Relaxed surfaces of Sc6SbSe4 (Cmcm)

Miller indices refer to the conventional cell with roughly a = 3.9 Å, b = 12.6 Å, c = 19.5 Å. A slab's termination, or an adsorbate's site, needn't be the most stable one. Unless it was free, the lattice is the bulk crystal's, which may come from another functional.

A (131) slab (8 Sb, 48 Sc and 32 Se atoms, net moment 10.5 μB), relaxed in r2SCAN with the first 32 atoms held:
88
Lattice="8.5559 0 0 2.6096 19.5793 0 0 0 26.8971" pbc="T T F"
Se 3.349 17.218 11.417
Sc 9.283 17.93 11.736
Se 6.661 18.641 12.054
Sb 2.297 12.929 12.459
Sc 5.191 12.923 12.497
Sc 1.625 0.222 12.618
Sc 8.413 11.241 12.594
Se 5.845 10.415 12.736
Se 7.502 0.61 12.836
Sc 3.166 9.98 12.834
Se 9.295 8.707 13.041
Sc 6.673 7.934 13.141
Sc 8.413 14.506 13.073
Sc 4.934 1.361 13.21
Se 4.052 7.161 13.242
Sc 1.625 5.888 13.449
Se 5.845 15.257 13.447
Se 7.502 5.453 13.546
Sc 4.934 4.626 13.689
Sc 3.166 15.646 13.665
Sb 2.494 2.939 13.824
Sc 8.156 2.944 13.786
Se 9.295 16.805 14.229
Sc 6.673 17.517 14.547
Se 4.052 18.229 14.865
Sc 2.581 12.511 15.309
Sb 8.243 12.516 15.27
Sc 5.804 10.829 15.406
Sc 10.18 19.388 15.43
Se 3.235 10.002 15.548
Se 4.892 0.198 15.648
Sc 9.113 9.567 15.645
Se 2.446 16.065 7.684
Sc 5.059 15.353 8.08
Se 5.969 17.835 8.343
Sc 8.482 16.809 8.442
Sc 3.352 18.218 9.063
Se 9.32 19.218 9.171
Sb 4.789 12.791 9.326
Se 8.324 10.775 9.701
Se 1.54 1.118 9.823
Sc 4.173 0.454 9.873
Sc 7.55 13.311 9.926
Sc 2.334 11.474 10.004
Se 3.257 8.991 10.06
Sc 5.726 10.13 10.179
Sc 2.641 14.869 10.181
Se 6.621 7.454 10.283
Sc 7.565 1.803 10.524
Se 1.506 5.82 10.507
Sc 9.193 8.373 10.509
Sb 5.056 3.38 10.742
Se 8.564 15.604 10.69
Sc 4.145 6.39 10.787
Sc 5.869 16.311 10.856
Sc 7.529 4.99 10.978
Sc 2.11 3.339 11.072
Se 6.707 8.249 15.791
Se 1.456 6.727 15.987
Sc 4.085 7.514 15.976
Sc 5.791 14.067 15.989
Sc 2.327 0.943 16.095
Se 4.904 5.038 16.274
Sc 7.581 5.503 16.35
Se 3.232 14.822 16.38
Sb 8.383 2.544 16.533
Sc 9.141 15.387 16.476
Sc 2.337 4.189 16.587
Sc 5.442 2.519 16.714
Se 6.669 16.353 17.16
Sc 4.066 17.23 17.219
Se 10.024 17.752 17.884
Sc 8.315 11.967 17.965
Sc 3.176 10.218 18.107
Sc 7.581 18.936 18.066
Sc 6.579 8.915 18.28
Sb 5.522 11.792 18.258
Sc 1.443 6.988 18.548
Sc 8.309 0.602 18.608
Se 9.19 9.586 18.645
Se 4.935 19.262 18.72
Se 4.084 7.834 18.797
Sc 4.972 5.104 18.857
Sc 3.095 2.165 19.041
Sc 8.306 3.783 19.085
Se 7.411 6.314 19.102
Se 2.33 4.635 19.439
Sb 5.88 2.058 19.622

A (132) slab (8 Sb, 48 Sc and 32 Se atoms, net moment 10.7 μB), relaxed in r2SCAN with the first 40 atoms held:
88
Lattice="8.5559 0 0 -3.3367 20.1884 0 0 0 27.7053" pbc="T T F"
Sc 1.597 1.177 11.642
Se 0.012 17.128 12.075
Sc 4.819 2.664 12.432
Se 2.508 10.208 12.434
Sc 5.076 11.046 12.408
Sb 7.714 2.653 12.47
Se 4.165 5.181 12.545
Sc 6.844 5.625 12.509
Se 0.715 6.915 12.481
Sc 3.337 7.694 12.489
Se 5.958 8.474 12.498
Sc -0.17 9.763 12.469
Sb -1.04 12.736 12.509
Sc 1.854 12.725 12.546
Sc -2.61 17.789 12.489
Sc 1.597 4.343 12.57
Se 3.325 18.449 12.903
Sc 5.076 14.212 13.337
Sc 0.897 19.519 13.624
Se 2.508 14.904 13.811
Se -1.781 19.873 13.894
Sc -0.17 15.258 14.082
Sc 7.543 0.377 14.368
Se -2.598 16.328 14.802
Sc 2.467 10.246 15.135
Sc 2.21 1.864 15.159
Sb 5.104 1.853 15.196
Sc 4.234 4.825 15.236
Se 6.661 6.115 15.208
Sc 0.727 6.894 15.216
Se 3.349 7.674 15.224
Sc 5.776 8.963 15.196
Se -0.101 9.408 15.16
Sb 4.906 11.936 15.236
Sc 3.337 16.989 15.216
Sc 7.543 3.543 15.297
Se 1.556 4.381 15.272
Sc -0.756 11.925 15.273
Se 0.715 17.649 15.63
Sc 2.467 13.412 16.064
Se -0.255 20.186 7.551
Se 6.785 1.31 8.322
Sc 0.869 1.018 8.54
Sc 4.254 1.899 9.027
Sb 1.786 3.62 9.549
Se 5.083 10.978 9.452
Se 6.781 5.989 9.579
Se 3.332 7.687 9.619
Se -0.01 9.273 9.56
Sb 1.57 13.484 9.639
Sc 7.327 3.43 9.806
Sc -0.188 18.788 9.783
Sc 4.259 5.15 9.95
Sc 0.838 6.584 9.937
Sc 5.949 8.509 9.944
Sc 2.418 10.461 9.882
Sc -0.879 11.782 9.852
Sc 4.362 13.362 10.209
Se -2.721 19.21 10.216
Sc -0.849 14.911 10.727
Sc 6.903 0.274 10.93
Se 5.089 15.745 10.918
Se 4.199 0.452 11.208
Sc 2.372 15.979 11.394
Sc -1.645 18.798 16.311
Se -0.135 14.137 16.497
Sc 5.717 14.315 16.775
Se 4.194 19.032 16.788
Sc 1.576 19.866 16.978
Sc 8.258 1.227 17.496
Se 3.449 15.568 17.489
Sc 1.646 4.128 17.823
Sc 6.671 6.079 17.761
Sc 3.226 8.004 17.768
Sc -0.195 9.438 17.755
Sc 4.943 2.807 17.853
Sc 5.293 11.159 17.899
Sc 0.915 15.989 17.922
Sb 2.494 1.104 18.066
Se 4.073 5.316 18.145
Se 0.732 6.902 18.087
Se 5.839 8.6 18.127
Sb 2.278 10.969 18.156
Se 7.537 3.611 18.254
Sc -0.19 12.689 18.678
Sc 3.195 13.571 19.165
Se 5.835 13.278 19.384
Se 0.982 14.591 20.155

A (134) slab (10 Sb, 60 Sc and 40 Se atoms, net moment 17.2 μB), relaxed in r2SCAN with the first 70 atoms held:
110
Lattice="8.5559 0 0 1.8825 22.4605 0 0 0 31.466" pbc="T T F"
Sc 4.092 21.634 12.006
Sb 6.986 21.615 12.039
Sc 1.854 10.344 12.108
Sb 7.516 10.364 12.074
Sc 3.507 18.111 12.352
Sc 7.543 0.769 12.547
Se 1.556 1.588 12.726
Se 8.568 14.73 12.72
Se 9.384 18.39 12.7
Sc 4.234 2.028 12.799
Se 6.661 3.286 13.085
Sc 5.076 11.595 13.236
Sc 0.727 4.04 13.282
Sc 5.946 15.27 13.282
Sc 6.816 18.945 13.328
Se 3.349 4.794 13.479
Sc 5.776 6.052 13.765
Se 8.455 6.491 13.838
Se 3.325 15.81 13.844
Se 2.508 12.151 13.864
Sc 2.467 7.311 14.017
Sc 8.386 12.429 14.212
Sb 4.906 8.925 14.525
Sb 4.377 20.177 14.49
Sc 10.039 20.196 14.457
Sc 7.8 8.906 14.559
Sc 9.453 16.673 14.803
Sc 6.816 21.791 14.998
Se 7.502 0.15 15.177
Se 5.958 13.292 15.171
Se 6.775 16.951 15.151
Sc 1.625 0.59 15.25
Se 4.052 1.848 15.536
Sc 6.673 2.602 15.733
Sc 2.467 10.157 15.687
Sc 3.337 13.832 15.733
Sc 4.207 17.507 15.779
Se 0.739 3.356 15.93
Sc 3.166 4.614 16.216
Se 5.845 5.053 16.289
Se 8.455 10.712 16.315
Se 9.271 14.372 16.295
Sc 8.413 5.873 16.468
Sc 5.776 10.991 16.663
Sb 1.767 18.738 16.941
Sc 7.429 18.758 16.907
Sb 2.297 7.487 16.976
Sc 5.191 7.468 17.009
Sc 6.844 15.235 17.254
Sc 4.207 20.353 17.449
Se 3.349 11.854 17.622
Se 4.165 15.513 17.602
Se 6.775 21.173 17.628
Sc 9.453 21.612 17.701
Se 1.442 0.409 17.987
Sc 8.413 8.719 18.138
Sc 4.064 1.164 18.184
Sc 9.283 12.394 18.184
Sc 1.597 16.069 18.23
Se 6.685 1.918 18.381
Sc 0.557 3.175 18.667
Se 3.235 3.615 18.74
Se 6.661 12.934 18.746
Se 5.845 9.274 18.766
Sc 5.804 4.435 18.919
Sc 3.166 9.553 19.114
Sb 8.243 6.049 19.427
Sc 4.819 17.32 19.358
Sb 7.714 17.3 19.392
Sc 2.581 6.03 19.46
Se 5.924 21.302 7.725
Sc 8.546 20.92 7.991
Sc 3.465 21.817 8.727
Se 8.443 18.516 9.018
Sb 7.649 0.88 9.415
Sc 4.648 0.571 9.656
Sc 6.129 19.66 10.004
Se 4.136 3.122 10.071
Sc 1.588 2.222 10.208
Se 3.406 19.653 10.163
Sc 6.771 3.616 10.529
Se 0.703 4.772 10.5
Se 5.932 6.316 10.819
Sc 9.415 20.407 10.837
Sc 3.311 5.506 11.015
Se 2.467 8.019 11.13
Sc 8.271 16.807 11.065
Sc 8.387 7.351 11.427
Se 5.784 17.207 11.366
Sc 5.063 8.666 11.712
Sc 1.61 18.997 19.754
Sc 6.843 20.312 20.039
Se 0.889 10.457 20.1
Se 4.206 19.644 20.336
Sc 6.958 10.857 20.401
Sc 3.362 22.158 20.451
Sc 5.814 7.256 20.629
Se 9.298 21.348 20.647
Sc 6.576 1.588 20.937
Se 4.088 0.431 20.966
Sc 3.203 2.982 21.258
Se 3.268 8.011 21.303
Se 0.655 2.082 21.394
Sc 9.101 8.004 21.462
Sc 8.699 4.632 21.809
Sb 5.698 4.323 22.051
Se 6.786 9.148 22.448
Sc 3.209 5.846 22.739
Sc 6.684 6.744 23.475
Se 0.749 6.362 23.741
